Relaxed structures: amorphous SiO2/HfO2 with an oxide layer of 50% B and 50% Ho

Each slab has the added oxide between SiO2 below and HfO2 above. Learned potentials melted, quenched and relaxed it. DFT then relaxed only its middle, for up to 12 steps.

A slab (B4Hf24Ho4O108Si24), relaxed in r2SCAN:
164
Lattice="10.5 0 0 0 10.5 0 0 0 29" pbc="T T F"
O 1.267 0.123 5.262
O 2.345 2.781 5.434
O 0.49 7.967 5.367
O 6.557 0.323 5.457
O 9.202 10.196 5.503
O 3.813 0.568 5.574
O 9.549 5.747 5.755
Si 0.176 9.542 5.835
Si 2.338 1.19 5.892
O 1.743 5.409 5.92
O 5.148 8.707 5.863
O 7.135 4.186 6.08
O 4.388 4.452 6.148
Si 5.132 10.328 6.12
Si 0.481 6.482 6.153
O 7.004 6.656 6.176
Si 2.765 4.144 6.29
Si 7.849 10.387 6.388
Si 8.097 5.47 6.456
Si 6.256 7.944 6.795
Si 5.749 4.013 6.971
O 7.51 8.94 7.059
O 0.181 9.492 7.449
O 1.971 1.234 7.476
O 5.652 2.505 7.525
O 7.8 0.941 7.649
O 5.297 0.058 7.745
O 0.517 6.892 7.727
O 2.685 3.723 7.86
O 8.501 5.274 8.031
O 5.387 7.601 8.125
Si 6.307 1.23 8.297
O 5.978 4.854 8.361
Si 0.326 8.301 8.517
Si 2.272 2.344 8.605
Si 7.369 5.205 9.194
O 1.639 8.626 9.395
O 9.535 8.191 9.479
O 3.365 1.559 9.559
Si 5.39 7.11 9.64
O 1.16 2.831 9.688
O 6.445 1.595 9.832
O 6.935 6.636 9.79
O 4.069 6.151 9.852
O 7.9 4.51 10.572
O 5.308 7.991 11.03
Si 1.692 8.76 11.009
Si 3.312 0.982 11.09
Si 9.326 8.172 11.113
Si 1.516 3.285 11.205
Si 3.205 6.067 11.223
O 2.378 4.681 11.342
O 2.553 10.084 11.333
Si 6.01 1.99 11.365
O 2.341 7.374 11.533
O 4.827 0.774 11.632
O 5.262 3.364 11.639
O 9.265 6.593 11.573
O 8.071 8.981 11.633
O 0.225 8.844 11.653
O 2.52 2.184 11.897
Si 8.171 5.449 11.926
O 0.151 3.374 11.994
O 7.143 1.558 12.382
Si 5.533 7.134 12.445
O 4.279 6.029 12.484
O 6.823 6.163 12.497
Ho 6.721 10.03 12.807
O 8.701 4.518 13.155
Ho 4.244 3.844 13.449
Si 10.043 3.648 13.479
O 5.482 8.255 13.548
O 0.667 4.611 14.212
O 9.922 2.338 14.363
O 3.498 2.246 14.57
O 9.922 8.745 14.608
O 5.97 4.165 14.736
O 7.545 9.368 14.755
O 4.684 0.187 14.898
O 2.805 5.132 15.016
B 8.623 8.61 15.024
B 3.61 1.006 15.105
B 1.575 4.471 15.204
B 7.034 4.05 15.385
Ho 5.461 8.902 15.715
O 4.288 7.164 15.837
O 2.542 0.571 15.954
Ho 0.42 1.572 16.041
O 8.043 3.948 16.138
O 8.553 7.601 16.052
Si 3.04 6.302 16.217
O 1.423 3.729 16.346
O 1.558 6.992 16.338
Hf 0.126 8.393 16.446
O 9.662 10.317 16.727
O 3.356 5.412 17.573
O 4.434 9.374 17.636
O 4.175 1.977 17.767
O 9.465 2.17 17.815
O 7.019 9.06 17.78
O 1.485 9.342 17.75
O 6.969 1.976 17.947
O 6.7 5.499 17.901
Hf 3.029 0.211 18.038
O 1.583 1.87 18.035
Hf 2.905 3.507 17.986
Hf 7.949 7.137 17.973
Hf 8.236 0.34 18.087
O 9.34 5.585 18.198
Hf 8.166 3.784 18.261
O 9.706 8.125 18.355
Hf 5.532 1.996 19.392
Hf 5.531 9.068 19.352
O 9.659 0.195 19.535
Hf 0.216 1.956 19.476
O 4.379 3.81 19.465
Hf 0.347 5.406 19.518
Hf 5.398 5.59 19.451
O 4.535 7.323 19.533
Hf 0.546 9.079 19.494
O 4.395 0.292 19.696
O 1.684 3.899 19.667
O 9.645 3.71 19.799
O 1.731 0.245 19.933
O 6.96 0.243 19.862
O 6.918 3.752 19.892
O 1.306 7.18 19.9
O 7.108 7.284 19.856
O 5.771 5.51 21.541
O 5.774 9.006 21.549
O 0.527 2.01 21.551
O 5.774 2.016 21.556
O 0.519 5.514 21.554
O 0.52 9.005 21.556
O 3.051 2.009 21.75
O 8.3 2.013 21.744
O 3.045 5.51 21.743
O 3.048 9.008 21.744
O 8.298 5.513 21.753
O 8.299 9.014 21.757
Hf 1.936 0.259 22.035
Hf 7.187 0.263 22.04
Hf 1.935 3.759 22.034
Hf 7.184 3.763 22.034
Hf 1.931 7.26 22.038
Hf 7.186 7.262 22.035
Hf 4.52 2.01 23.139
Hf 9.771 2.012 23.133
Hf 4.521 5.509 23.126
Hf 9.769 5.511 23.142
Hf 4.52 9.007 23.132
Hf 9.772 9.011 23.143
O 0.565 0.262 23.506
O 5.813 0.259 23.507
O 0.564 3.763 23.506
O 5.814 3.766 23.506
O 0.563 7.262 23.516
O 5.813 7.256 23.502
O 3.373 0.258 23.562
O 8.624 0.268 23.568
O 3.373 3.761 23.56
O 8.622 3.76 23.563
O 3.373 7.259 23.559
O 8.621 7.263 23.568

A slab (B4Hf24Ho4O108Si24), relaxed in r2SCAN:
164
Lattice="10.5 0 0 0 10.5 0 0 0 29" pbc="T T F"
O 7.506 3.908 5.174
O 5.923 6.235 5.364
O 10.264 2.8 5.452
Si 6.281 4.722 5.936
Si 8.931 3.667 5.961
O 4.933 3.802 6.008
O 3.517 6.931 5.993
O 5.306 8.948 6.006
O 1.143 0.468 6.082
O 2.437 2.69 6.088
Si 5.055 7.336 6.23
O 4.754 1.205 6.3
O 9.44 5.187 6.27
Si 0.943 2.064 6.367
O 1.452 8.335 6.488
Si 3.985 2.627 6.637
O 1.377 5.684 6.813
Si 2.263 7.018 6.996
Si 4.836 10.209 6.965
Si 1.723 9.815 7.067
O 8.547 2.899 7.343
O 6.855 5.044 7.425
O 3.308 9.922 7.392
Si 10.419 5.594 7.492
O 5.298 7.05 7.817
O 0.447 2.175 7.937
O 3.798 2.827 8.241
O 10.167 6.987 8.268
O 5.816 10.239 8.27
Si 6.586 6.3 8.409
Si 9.658 3 8.522
O 7.691 7.498 8.474
O 1.031 9.946 8.489
O 2.628 7.058 8.577
O 10.247 4.505 8.674
Si 9.05 7.47 9.359
Si 5.68 0.633 9.676
O 5.756 2.301 9.721
Si 4.083 2.377 9.738
O 6.514 5.528 9.827
O 9.062 2.534 9.912
O 9.61 8.864 9.901
O 4.04 0.738 10.032
Si 0.631 9.443 9.96
Si 2.624 7.074 10.198
O 3.077 3.264 10.623
O 1.662 8.332 10.579
O 1.985 5.693 10.739
O 8.717 6.567 10.685
O 6.699 0.16 10.842
O 0.524 0.199 10.933
O 4.077 7.118 10.945
Si 7.468 5.608 11.142
O 0.38 3.828 11.308
Si 9.394 3.17 11.373
Si 1.961 4.217 11.365
O 8.198 4.25 11.697
O 5.705 8.736 12.042
O 6.386 6.2 12.216
Si 5.115 7.256 12.205
O 9.488 1.864 12.326
Si 6.468 10.098 12.348
Si 0.284 0.874 12.364
O 1.614 1.736 12.592
O 2.45 4.151 12.925
O 7.784 9.749 13.216
O 3.451 10.196 13.172
O 5.607 0.668 13.295
B 4.194 0.769 13.421
O 0.133 10.299 13.533
Si 2.291 2.701 13.677
O 4.428 7.218 13.674
O 3.766 2.004 13.938
B 0.272 9.222 14.332
Hf 3.381 8.785 14.642
O 9.452 3.37 14.653
O 1.414 8.593 14.67
Si 7.998 9.035 14.678
O 7.489 7.513 14.808
O 1.296 2.902 14.915
O 9.618 8.692 14.873
B 8.183 3.641 15.198
B 0.183 3.716 15.161
O 7.305 2.668 15.484
O 7.846 4.941 15.6
Ho 5.763 6.562 15.796
O 4.024 10.297 15.81
Ho 5.864 1.095 15.922
O 0.352 4.815 15.933
O 7.414 9.95 15.859
Ho 9.373 6.505 15.977
O 4.12 7.844 16.236
O 6.531 7.601 17.471
O 5.404 2.542 17.578
O 5.497 5.247 17.602
O 9.355 8.04 17.628
O 9.407 2.874 17.741
O 2.088 0.103 17.827
O 2.263 2.868 17.818
Ho 7.474 3.967 17.841
O 2.044 8.135 17.783
Hf 3.762 9.365 17.785
O 5.778 10.386 17.837
O 9.276 0.05 17.935
O 2.33 5.348 17.919
O 9.291 5.46 17.854
Hf 0.543 4.073 18.148
Hf 7.591 9.303 18.103
Hf 3.922 3.986 18.282
Hf 0.466 9.33 18.302
O 4.166 7.833 19.149
Hf 9.234 1.54 19.324
Hf 5.862 6.655 19.258
Hf 2.311 6.761 19.308
Hf 5.693 1.349 19.361
Hf 2.229 1.466 19.361
O 7.403 2.497 19.4
Hf 9.237 6.732 19.41
O 0.512 2.622 19.633
O 3.936 0.044 19.679
O 4.003 2.605 19.73
O 7.448 5.326 19.71
O 0.458 7.875 19.693
O 7.562 7.921 19.651
O 7.454 0.043 19.79
O 0.498 5.337 19.777
O 4.069 5.353 19.815
O 0.511 0.107 19.856
O 2.245 1.222 21.47
O 5.746 1.226 21.47
O 9.246 1.221 21.471
O 2.244 6.469 21.454
O 5.742 6.473 21.453
O 9.248 6.47 21.457
O 2.245 3.94 21.654
O 5.747 3.944 21.657
O 9.249 3.94 21.652
O 2.244 9.195 21.661
O 5.747 9.198 21.664
O 9.245 9.194 21.661
Hf 0.497 5.057 21.936
Hf 3.995 5.056 21.935
Hf 7.499 5.056 21.933
Hf 0.495 10.309 21.953
Hf 3.995 10.309 21.952
Hf 7.496 10.31 21.954
Hf 2.244 7.715 23.043
Hf 5.745 7.716 23.043
Hf 9.245 7.718 23.044
Hf 2.246 2.472 23.052
Hf 5.747 2.474 23.052
Hf 9.248 2.474 23.051
O 0.499 1.175 23.428
O 3.997 1.174 23.427
O 7.497 1.177 23.429
O 0.498 6.42 23.413
O 3.994 6.419 23.411
O 7.494 6.422 23.407
O 0.496 3.619 23.47
O 3.995 3.617 23.468
O 7.499 3.619 23.467
O 0.493 8.862 23.474
O 3.993 8.86 23.472
O 7.496 8.862 23.476

A slab (B4Hf24Ho4O108Si24), relaxed in r2SCAN:
164
Lattice="10.5 0 0 0 10.5 0 0 0 29" pbc="T T F"
O 0.204 5.249 5.27
O 2.096 7.242 5.403
O 9.776 2.42 5.524
O 10 7.893 5.625
O 7.37 8.236 5.608
O 7.091 1.838 5.67
O 4.869 7.239 5.739
O 8.949 10.359 5.734
Si 0.604 6.722 5.89
Si 10.411 3.842 6.107
Si 8.625 1.405 6.156
Si 3.409 7.758 6.248
Si 8.78 8.806 6.207
O 4.255 3.054 6.275
O 3.461 9.398 6.272
Si 6.324 7.329 6.461
Si 5.748 2.313 6.558
O 7.015 5.874 6.65
O 1.421 3.504 6.69
O 9.135 4.276 7.019
O 5.224 0.851 7.079
Si 2.862 2.906 7.196
Si 3.783 0.12 7.303
O 2.651 1.291 7.266
O 6.499 3.457 7.43
Si 7.624 4.631 7.474
O 0.657 6.54 7.508
O 3.221 7.095 7.726
O 8.755 1.414 7.8
O 6.136 8.044 7.924
O 8.639 8.682 7.855
Si 1.826 6.92 8.549
O 3.176 3.6 8.655
Si 7.291 8.768 8.814
O 3.758 9.966 8.764
O 7.843 4.937 9.037
O 7.026 10.352 9.062
Si 8.234 0.96 9.237
O 1.63 8.341 9.258
O 1.962 5.76 9.62
Si 2.616 9.488 9.812
O 7.825 2.322 9.936
Si 2.608 4.344 10.089
O 9.429 0.441 10.18
Si 7.521 3.855 10.223
O 7.598 8.021 10.187
O 1.488 0.038 10.316
O 6.003 3.724 10.734
O 1.489 3.606 10.974
Si 0.067 10.225 11.047
O 3.826 4.812 11.118
O 3.466 9.052 11.107
O 10.018 8.701 11.244
O 8.477 4.397 11.425
Si 8.454 8.305 11.54
Si 5.144 4.357 11.949
O 5.638 10.379 11.892
O 8.402 6.93 12.34
O 7.814 9.546 12.33
Si 4.252 9.742 12.321
B 6.886 0.043 12.498
O 0.315 0.34 12.551
O 6.271 5.383 12.613
Si 7.912 5.425 12.6
Ho 0.386 3.689 12.832
O 3.267 0.394 13.032
O 7.147 1.112 13.245
O 4.663 3.426 13.206
O 4.421 8.595 13.442
Si 1.625 0.398 13.541
O 1.83 2.137 13.503
O 8.824 4.845 13.777
O 1.761 9.118 13.916
O 1.283 5.198 13.983
Hf 3.594 2.333 14.42
Si 3.184 8.436 14.468
O 2.908 6.857 14.635
B 1.676 6.215 14.746
O 8.736 8.24 14.932
O 10.325 2.906 15.117
O 1.143 0.526 15.18
Ho 7.215 1.16 15.331
O 4.705 0.88 15.385
B 7.577 8.193 15.639
Ho 0.014 8.946 15.617
Ho 9.294 4.743 15.818
O 0.867 6.723 15.772
O 3.567 9.262 15.811
Si 0.024 1.529 15.906
O 6.949 9.463 15.939
O 9.277 0.499 15.969
O 2.84 3.071 16.076
O 7.753 3.153 16.082
O 7.131 6.979 16.112
B 4.283 10.358 16.259
O 0.521 1.781 17.467
O 0.406 4.806 17.624
O 4.515 10.453 17.594
O 6.583 1.387 17.676
O 0.392 8.402 17.692
Hf 1.949 3.383 17.849
O 5.817 4.838 17.82
O 8.365 5.042 17.793
Hf 1.535 6.702 17.857
O 8.307 8.332 17.949
Hf 7.174 3.29 17.994
Hf 7.005 9.887 18.005
O 5.789 8.281 18.078
Hf 7.039 6.67 18.155
O 2.889 5.146 18.3
O 3.036 7.716 18.425
O 3.486 2.802 18.972
O 8.702 10.452 19.087
O 8.747 2.987 19.245
Hf 4.652 1.209 19.33
Hf 4.582 4.726 19.348
Hf 9.751 8.518 19.342
Hf 10.105 1.347 19.384
Hf 9.712 4.912 19.367
Hf 4.353 8.662 19.418
O 0.632 6.596 19.693
O 8.569 6.616 19.683
O 5.888 3.101 19.793
O 0.773 3.159 19.764
O 5.615 6.494 19.819
O 6.024 10.161 19.836
O 0.566 10.133 19.875
O 3.394 10.333 19.865
O 4.746 1.371 21.473
O 9.998 1.372 21.471
O 4.746 4.871 21.474
O 9.997 4.87 21.469
O 4.747 8.37 21.47
O 9.996 8.376 21.471
O 2.026 1.375 21.666
O 7.276 1.369 21.671
O 2.025 4.874 21.668
O 7.273 4.867 21.668
O 2.024 8.376 21.663
O 7.274 8.372 21.669
Hf 0.911 3.124 21.954
Hf 6.16 3.118 21.957
Hf 0.911 6.626 21.951
Hf 6.161 6.62 21.956
Hf 0.908 10.125 21.952
Hf 6.16 10.121 21.957
Hf 3.494 1.372 23.057
Hf 8.748 1.37 23.059
Hf 3.497 4.873 23.059
Hf 8.748 4.869 23.055
Hf 3.494 8.374 23.054
Hf 8.747 8.373 23.057
O 4.791 3.121 23.431
O 10.042 3.124 23.427
O 4.793 6.625 23.43
O 10.043 6.625 23.424
O 4.785 10.121 23.425
O 10.038 10.125 23.427
O 2.349 3.125 23.483
O 7.601 3.121 23.485
O 2.351 6.626 23.478
O 7.603 6.62 23.48
O 2.344 10.125 23.482
O 7.596 10.121 23.49

A slab (B4Hf24Ho4O108Si24), relaxed in r2SCAN:
164
Lattice="10.5 0 0 0 10.5 0 0 0 29" pbc="T T F"
O 7.592 0.254 5.397
O 5.003 0.852 5.387
O 8.409 8.034 5.402
O 10.147 10.115 5.623
O 2.281 0.068 5.673
O 4.732 4.597 5.837
O 7.334 5.437 5.774
O 6.743 2.852 5.942
Si 8.635 9.6 5.924
Si 6.46 1.243 6.057
O 3.147 2.494 6.14
O 2.041 4.934 6.111
Si 3.574 0.929 6.186
O 9.927 5.965 6.207
Si 8.407 6.592 6.233
Si 6.264 4.363 6.392
Si 3.355 4.049 6.525
Si 0.918 10.482 6.571
Si 0.693 5.272 6.978
O 0.814 1.424 7.294
O 8.428 9.501 7.534
O 6.341 0.931 7.65
O 0.218 3.897 7.643
O 3.861 0.274 7.661
O 7.872 6.981 7.725
O 5.873 8.886 7.841
O 0.94 9.397 7.775
O 6.105 4.55 8.024
O 3.555 4.084 8.151
O 1.153 6.205 8.206
Si 7.405 8.448 8.229
Si 5.293 10.36 8.302
Si 0.314 2.493 8.384
O 9.287 2.164 8.777
Si 4.897 4.13 9.065
Si 0.527 9.506 9.388
O 1.297 2.533 9.68
Si 0.792 6.625 9.693
O 0.013 8.026 9.67
O 7.504 8.381 9.84
O 5.309 2.783 9.857
O 5.235 10.394 9.919
O 9.807 10.463 9.889
O 4.629 5.344 10.064
Si 9.109 1.409 10.218
O 2.257 6.724 10.324
O 4.561 7.906 10.422
O 1.792 9.768 10.389
O 7.54 1.397 10.642
O 10.261 5.762 10.592
Si 3.773 6.514 10.733
Si 6.348 2.446 11.083
Si 4.955 9.32 11.08
Si 1.088 2.52 11.325
O 9.982 2.115 11.409
O 7.112 3.864 11.351
Si 7.476 7.893 11.363
O 6.74 6.456 11.733
Si 2.189 10.211 11.916
O 1.982 1.308 11.972
O 8.959 7.736 11.962
O 6.304 8.931 12.018
O 1.521 3.864 12.063
Si 9.913 6.361 12.094
O 3.788 9.782 12.093
O 3.751 6.207 12.304
O 5.555 2.04 12.407
Si 7.344 5.048 12.368
O 8.892 5.258 12.731
O 0.764 6.509 12.901
O 1.397 9.473 13.109
Hf 2.212 5.19 13.468
Ho 5.178 7.3 13.62
O 6.572 4.841 13.823
Hf 4.972 2.388 14.329
O 3.308 3.542 14.269
O 7.146 7.027 14.549
O 10.081 8.299 14.726
Si 0.937 9.123 14.657
B 7.253 5.692 14.794
O 3.748 6.193 14.752
O 4.135 0.741 14.918
O 6.658 1.712 15.182
O 1.335 4.871 15.193
O 4.965 8.6 15.321
O 0.783 0.108 15.414
O 2.165 8.545 15.56
O 7.961 5.247 15.822
Hf 5.923 10.374 15.759
B 0.219 1.262 15.975
Ho 8.712 7.683 16.128
O 1.171 2.216 16.197
Hf 2.552 3.702 16.165
O 9.425 1.348 16.395
O 4.686 3.141 16.415
O 7.615 9.541 16.358
Hf 3.739 7.207 16.458
Ho 8.021 3.246 16.79
Ho 2.798 10.463 16.765
O 5.018 0.188 17.445
O 2.9 5.445 17.362
O 5.402 6.72 17.536
O 9.807 8.964 17.562
O 3.47 8.676 17.83
O 9.57 4.207 17.94
Hf 8.495 0.134 17.968
O 7.103 1.588 17.998
O 3.018 2.027 17.997
Hf 5.138 2.429 18.215
O 6.475 4.05 18.279
B 10.427 3.435 18.57
O 1.458 10.367 18.715
O 10.277 2.087 18.804
O 7.111 9.305 18.998
O 1.187 3.845 19.13
Hf 4.998 8.945 19.1
Hf 5.655 5.628 19.187
O 1.05 7.015 19.245
Hf 2.293 5.593 19.27
Hf 0.189 8.806 19.284
Hf 1.689 1.685 19.396
O 4.217 3.911 19.594
O 3.942 6.861 19.731
O 8.883 7.617 19.736
O 4.19 0.077 19.811
O 9.393 10.377 19.776
O 6.48 7.322 19.943
B 7.595 8.244 19.894
O 2.55 1.843 21.346
O 2.546 8.838 21.346
O 7.799 1.846 21.357
O 2.548 5.346 21.35
O 7.795 5.348 21.363
O 7.793 8.841 21.359
O 5.079 1.842 21.547
O 5.078 5.342 21.544
O 10.326 1.844 21.551
O 10.324 5.343 21.551
O 5.075 8.839 21.552
O 10.322 8.839 21.555
Hf 3.966 0.09 21.829
Hf 9.214 0.091 21.841
Hf 3.964 3.591 21.829
Hf 9.212 3.592 21.844
Hf 3.961 7.09 21.832
Hf 9.208 7.092 21.845
Hf 1.304 1.84 22.934
Hf 6.549 1.84 22.941
Hf 1.299 5.34 22.937
Hf 6.543 5.341 22.944
Hf 1.302 8.838 22.936
Hf 6.547 8.839 22.944
O 2.597 0.088 23.3
O 7.844 0.093 23.312
O 2.597 3.587 23.303
O 7.843 3.588 23.318
O 2.597 7.093 23.31
O 7.844 7.096 23.324
O 0.157 0.091 23.363
O 5.402 0.092 23.363
O 0.156 3.594 23.365
O 5.401 3.594 23.36
O 0.155 7.088 23.368
O 5.4 7.088 23.363

A slab (B4Hf24Ho4O108Si24), relaxed in r2SCAN:
164
Lattice="10.5 0 0 0 10.5 0 0 0 29" pbc="T T F"
O 1.678 7.81 5.238
O 2.26 10.498 5.47
O 1.025 2.388 5.68
O 1.518 5.007 5.735
O 9.948 6.637 5.703
O 4.038 8.484 5.89
O 7.526 5.428 6.008
Si 1.042 6.544 6.019
Si 2.509 8.99 5.996
Si 2.102 1.363 6.345
O 3.497 2.172 6.335
O 5.747 3.474 6.41
O 9.637 4.157 6.428
O 5.216 6.1 6.37
O 5.687 0.768 6.495
Si 0.705 3.779 6.455
Si 9.001 5.64 6.557
Si 4.978 2.168 6.95
Si 6.244 4.941 6.856
Si 4.938 7.596 6.898
O 6.199 8.6 7.17
O 2.074 9.091 7.548
O 1.365 6.654 7.618
Si 6.011 10.142 7.637
O 1.629 1.094 7.894
O 8.922 6.267 8.049
O 0.963 3.523 8.057
O 7.383 0.137 8.304
O 4.189 7.248 8.266
O 9.574 1.588 8.354
O 6.573 4.87 8.463
Si 1.471 7.997 8.543
O 4.911 2.234 8.593
Si 0.591 2.062 8.697
O 4.709 10.22 8.662
O 10.448 8.305 8.97
Si 8.236 1.189 9.172
O 7.474 2.572 9.309
Si 9.482 7.05 9.335
Si 4.633 1.024 9.636
Si 6.966 4.001 9.771
Si 3.859 7.239 9.862
O 2.341 7.819 9.887
O 10.34 5.932 10.193
O 0.653 2.143 10.316
O 3.951 5.712 10.309
O 8.293 7.642 10.286
O 8.614 0.458 10.535
O 3.319 1.281 10.553
O 5.832 0.849 10.709
O 5.699 3.815 10.725
O 8.154 4.625 10.672
O 4.721 8.063 10.963
Si 4.547 4.711 11.425
Si 9.511 5.161 11.353
O 3.285 3.729 11.689
Si 3.257 2.154 11.946
Si 0.379 2.359 11.897
Si 8.269 7.74 11.922
Si 8.658 0.304 12.128
O 10.306 3.917 12.094
Si 5.76 0.734 12.325
O 9.088 6.374 12.379
O 8.854 9.202 12.391
Si 5.243 8.207 12.508
O 9.852 1.308 12.58
O 6.78 7.618 12.55
O 1.792 2.01 12.65
O 7.301 0.922 12.822
O 4.57 1.735 12.832
O 5.098 5.321 12.764
O 5.298 9.789 12.787
O 4.37 7.671 13.751
O 0.823 7.751 14.524
Ho 5.33 5.795 14.793
O 9.148 6.647 14.906
B 0.06 6.796 14.997
Ho 2.789 8.318 15.242
O 8.443 8.885 15.324
O 4.415 3.748 15.39
O 6.777 3.91 15.408
B 8.206 7.541 15.389
O 0.297 3.032 15.547
Ho 8.979 4.196 15.607
O 10.043 0.155 15.745
Ho 2.236 4.223 15.724
O 0.482 5.72 15.784
O 7.054 6.913 15.789
B 5.619 3.349 15.919
O 3.469 6.267 15.868
O 3.489 10.226 15.914
B 9.031 9.859 16.09
Hf 0.313 1.611 16.988
O 5.642 2.468 17.022
O 2.285 2.521 17.11
O 8.784 2.37 17.269
O 8.463 10.103 17.372
Hf 3.59 0.879 17.46
O 1.891 7.724 17.454
O 8.894 5.037 17.553
O 5.428 5.185 17.623
O 8.992 7.512 17.64
O 5.328 7.667 17.627
O 5.499 0.015 17.719
O 1.655 0.152 17.707
O 1.975 5.052 17.759
Hf 7.15 1.148 17.919
Hf 7.1 6.541 17.941
Hf 0.213 6.401 17.965
Hf 3.666 6.472 17.97
O 0.265 2.65 18.857
O 3.829 2.572 19.117
Hf 2.085 3.585 19.127
Hf 8.959 3.702 19.084
Hf 5.435 3.804 19.101
Hf 5.327 9.05 19.117
Hf 8.958 9.007 19.143
Hf 1.799 9.152 19.079
O 7.14 2.632 19.284
O 0.215 7.819 19.394
O 3.561 7.906 19.39
O 7.131 7.939 19.364
O 3.594 10.389 19.422
O 7.197 5.162 19.539
O 0.069 5.114 19.558
O 3.706 5.105 19.586
O 0.009 10.315 19.589
O 7.262 10.462 19.578
O 1.895 3.982 21.221
O 5.397 3.982 21.223
O 8.897 3.983 21.225
O 1.897 9.232 21.21
O 5.394 9.234 21.211
O 8.897 9.237 21.209
O 1.896 1.258 21.405
O 5.396 1.259 21.409
O 8.896 1.263 21.407
O 1.897 6.506 21.416
O 5.397 6.506 21.415
O 8.897 6.509 21.405
Hf 0.145 0.144 21.692
Hf 3.645 0.142 21.691
Hf 7.146 0.145 21.691
Hf 0.146 5.391 21.705
Hf 3.646 5.392 21.706
Hf 7.147 5.391 21.707
Hf 1.896 2.724 22.801
Hf 5.396 2.724 22.803
Hf 8.897 2.725 22.805
Hf 1.897 7.98 22.797
Hf 5.397 7.981 22.797
Hf 8.897 7.979 22.792
O 0.146 1.575 23.223
O 3.645 1.575 23.221
O 7.146 1.575 23.225
O 0.147 4.018 23.177
O 3.645 4.017 23.176
O 7.145 4.017 23.179
O 0.142 6.83 23.227
O 3.647 6.831 23.23
O 7.15 6.831 23.227
O 0.145 9.27 23.163
O 3.644 9.271 23.164
O 7.143 9.27 23.16

A slab (B4Hf24Ho4O108Si24), relaxed in r2SCAN:
164
Lattice="10.5 0 0 0 10.5 0 0 0 29" pbc="T T F"
O 0.426 2.668 5.34
O 5.72 2.302 5.405
O 3.056 2.138 5.462
O 8.345 2.953 5.492
O 6.562 4.777 5.971
Si 6.883 3.196 6.1
Si 9.728 3.36 6.2
Si 4.426 1.811 6.253
Si 1.737 2.535 6.296
O 10.031 4.957 6.326
O 4.343 6.039 6.295
O 3.531 8.483 6.373
O 1.696 6.511 6.474
O 4.562 0.267 6.629
Si 3.181 6.99 6.875
Si 5.746 5.693 7.019
O 1.871 3.975 7.064
Si 0.891 5.282 7.166
O 1.403 1.349 7.372
O 6.633 6.939 7.508
Si 4.098 9.515 7.496
O 4.299 2.592 7.676
O 6.863 2.815 7.695
O 9.836 2.84 7.755
O 9.449 0.381 8.23
Si 0.095 1.511 8.327
O 5.412 4.876 8.381
O 5.341 8.984 8.385
Si 5.512 3.273 8.495
O 3.284 7.019 8.51
O 7.892 8.933 8.557
O 2.936 9.624 8.648
O 0.522 5.616 8.704
Si 6.588 8.017 8.712
Si 8.561 10.135 9.335
Si 2.647 8.259 9.495
O 1.067 7.903 9.703
O 0.585 1.68 9.862
O 7.383 0.496 10.046
Si 0.377 6.472 10.037
O 5.385 2.989 10.067
O 6.758 7.368 10.194
O 9.304 6.386 10.446
O 9.536 9.553 10.47
O 6.936 4.924 10.785
O 2.281 3.361 10.899
O 2.765 0.709 11.043
Si 7.739 6.319 10.973
O 3.198 8.574 11.013
Si 1.653 1.873 11.065
Si 5.507 4.219 11.138
O 4.134 5.148 11.123
O 1.401 5.88 11.247
O 5.199 10.223 11.376
Si 6.713 0.24 11.518
Si 2.619 4.762 11.594
Si 3.64 10.019 11.747
Si 9.242 9.532 12.06
O 6.798 1.649 12.25
O 7.603 9.552 12.239
O 0.982 1.911 12.541
O 9.611 0.515 12.607
O 5.577 3.636 12.63
O 7.841 6.546 12.56
O 10.167 8.386 12.663
B 6.44 2.655 13.088
B 0.234 0.979 13.195
O 2.504 4.824 13.218
O 3.397 10.01 13.339
Ho 1.135 7.134 13.54
Si 8.322 6.344 14.085
O 6.928 2.751 14.321
O 0.609 0.48 14.403
O 3.32 2.435 14.404
O 9.939 6.094 14.375
Si 2.61 3.862 14.623
O 5.815 0.39 14.743
O 7.611 5.119 14.856
O 8.049 7.72 14.895
O 2.793 7.355 15.031
Hf 3.83 0.598 15.084
O 0.663 8.705 15.146
B 10.48 9.942 15.059
O 1.12 3.767 15.152
O 3.585 4.827 15.581
O 5.446 6.754 15.624
Ho 6.457 9.051 15.711
O 9.281 9.968 15.679
Si 3.859 6.419 15.814
Ho 9.655 4.007 15.89
Hf 6.688 1.886 16.052
Hf 9.593 7.732 16.442
O 4.38 9.435 16.417
O 8.661 2.072 16.475
O 2.148 0.173 16.567
O 4.663 1.658 16.73
Hf 6.786 5.603 16.757
Hf 2.07 8.502 16.914
O 8.697 5.91 16.98
O 0.827 6.773 17.124
O 6.836 0.179 17.271
O 6.633 3.691 17.322
O 3.524 6.861 17.351
O 7.982 8.512 17.398
B 1.822 0.856 17.726
O 0.15 9.094 17.651
Hf 9.035 0.04 17.829
O 0.118 4.151 17.819
O 0.522 1.181 18.051
Hf 4.725 0.074 18.207
O 6.101 6.69 18.443
O 2.833 1.205 18.599
O 3.08 9.107 18.639
Hf 0.553 5.894 18.949
O 8.714 1.632 19.112
Ho 3.791 3.115 19.132
Hf 10.439 2.805 19.246
O 5.528 1.625 19.275
Hf 7.11 2.927 19.289
Hf 4.049 7.48 19.26
Hf 7.684 7.828 19.306
O 9.328 6.806 19.377
O 2.243 6.679 19.585
O 5.498 9.119 19.562
O 8.709 9.556 19.634
O 1.77 3.998 19.694
O 8.895 4.061 19.762
O 5.535 4.218 19.76
O 0.228 2.897 21.348
O 3.73 2.897 21.344
O 7.238 2.895 21.348
O 0.228 8.148 21.337
O 3.729 8.149 21.338
O 7.233 8.144 21.34
O 0.228 0.175 21.531
O 3.732 0.175 21.534
O 7.231 0.172 21.529
O 0.226 5.422 21.539
O 3.728 5.421 21.541
O 7.23 5.421 21.54
Hf 1.976 4.308 21.83
Hf 5.479 4.309 21.831
Hf 8.978 4.304 21.834
Hf 1.978 9.561 21.818
Hf 5.48 9.558 21.821
Hf 8.979 9.555 21.817
Hf 0.228 1.64 22.927
Hf 3.731 1.644 22.926
Hf 7.232 1.637 22.927
Hf 0.227 6.896 22.923
Hf 3.726 6.897 22.924
Hf 7.229 6.894 22.926
O 1.979 0.494 23.346
O 5.483 0.493 23.349
O 8.977 0.488 23.347
O 1.98 2.935 23.301
O 5.478 2.936 23.301
O 8.979 2.932 23.309
O 1.975 8.188 23.29
O 5.475 8.19 23.296
O 8.979 8.187 23.296
O 1.976 5.747 23.354
O 5.478 5.749 23.353
O 8.976 5.745 23.357
